Relaxed crystal structures

HgZnO2 (I-42d), relaxed in r2SCAN+rVV10:
{"group": "I-42d", "cell": {"a": 5.005, "c": 9.049}, "sites": [["Hg", "4a", 0, 0, 0], ["Zn", "4b", 0, 0, 0.5], ["O", "8d", 0.3029, 0.25, 0.125]]}

TlAgO2 (P63/mmc), relaxed in r2SCAN+rVV10:
{"group": "P6_3/mmc", "cell": {"a": 3.404, "c": 12.784}, "sites": [["Ag", "2c", "1/3", "2/3", 0.25], ["Tl", "2a", 0, 0, 0], ["O", "4f", "1/3", "2/3", 0.0886]]}

PbPtO2 (Imma), relaxed in r2SCAN+rVV10:
{"group": "Imma", "cell": {"a": 9.541, "b": 5.421, "c": 4.681}, "sites": [["Pb", "4e", 0, 0.25, 0.7825], ["Pt", "4c", 0.25, 0.25, 0.25], ["O", "8f", 0.3507, 0, 0]]}

PbPdO2 (Imma), relaxed in r2SCAN+rVV10:
{"group": "Imma", "cell": {"a": 9.444, "b": 5.456, "c": 4.635}, "sites": [["Pb", "4e", 0, 0.25, 0.778], ["Pd", "4c", 0.25, 0.25, 0.25], ["O", "8f", 0.3511, 0, 0]]}

HgPtO2 (C2/m), relaxed in r2SCAN+rVV10:
{"group": "C2/m", "cell": {"a": 7.281, "b": 3.123, "c": 6.006, "beta": 121.29}, "sites": [["Hg", "2a", 0, 0, 0], ["Pt", "2d", 0, 0.5, 0.5], ["O", "4i", 0.8843, 0, 0.2483]]}

NaTlO2 (I-42d), relaxed in r2SCAN+rVV10:
{"group": "I-42d", "cell": {"a": 5.733, "c": 7.495}, "sites": [["Tl", "4a", 0, 0, 0], ["Na", "4b", 0, 0, 0.5], ["O", "8d", 0.2292, 0.25, 0.125]]}

CaPdO2 (P4/mmm), relaxed in r2SCAN+rVV10:
{"group": "P4/mmm", "cell": {"a": 3.998, "c": 3.127}, "sites": [["Pd", "1a", 0, 0, 0], ["Ca", "1d", 0.5, 0.5, 0.5], ["O", "2f", 0, 0.5, 0]]}

PbPdO2 (Pccm), relaxed in r2SCAN+rVV10:
{"group": "Pccm", "cell": {"a": 9.619, "b": 4.579, "c": 5.476}, "sites": [["Pd", "4q", 0.1017, 0.255, 0], ["Pb", "4q", 0.3535, 0.7675, 0], ["O", "2e", 0, 0, 0.25], ["O", "4j", 0.2038, 0.5, 0.25], ["O", "2h", 0.5, 0.5, 0.25]]}

PbPtO2 (Pccm), relaxed in r2SCAN+rVV10:
{"group": "Pccm", "cell": {"a": 9.774, "b": 4.584, "c": 5.435}, "sites": [["Pt", "4q", 0.1045, 0.2556, 0], ["Pb", "4q", 0.3568, 0.7717, 0], ["O", "2e", 0, 0, 0.25], ["O", "4j", 0.2063, 0.5, 0.25], ["O", "2h", 0.5, 0.5, 0.25]]}

PbPdO2 (I4/mmm), relaxed in r2SCAN:
{"group": "I4/mmm", "cell": {"a": 10.255, "c": 5.392}, "sites": [["Pb", "8h", 0.1666, 0.1666, 0], ["Pd", "8j", 0.1454, 0.5, 0], ["O", "16k", 0.1486, 0.6486, 0.25]]}

TlAuO2 (Imma), relaxed in r2SCAN:
{"group": "Imma", "cell": {"a": 10.83, "b": 5.523, "c": 4.322}, "sites": [["Tl", "4e", 0, 0.25, 0.8139], ["Au", "4c", 0.25, 0.25, 0.25], ["O", "8f", 0.3423, 0, 0]]}

TlAgO2 (I4/mmm), relaxed in r2SCAN:
{"group": "I4/mmm", "cell": {"a": 10.102, "c": 5.593}, "sites": [["Tl", "8h", 0.1558, 0.1558, 0], ["Ag", "8j", 0.1457, 0.5, 0], ["O", "16k", 0.1487, 0.6487, 0.25]]}

CdZnO2 (I-42d), relaxed in r2SCAN+rVV10:
{"group": "I-42d", "cell": {"a": 4.863, "c": 9.253}, "sites": [["Cd", "4a", 0, 0, 0], ["Zn", "4b", 0, 0, 0.5], ["O", "8d", 0.2898, 0.25, 0.125]]}
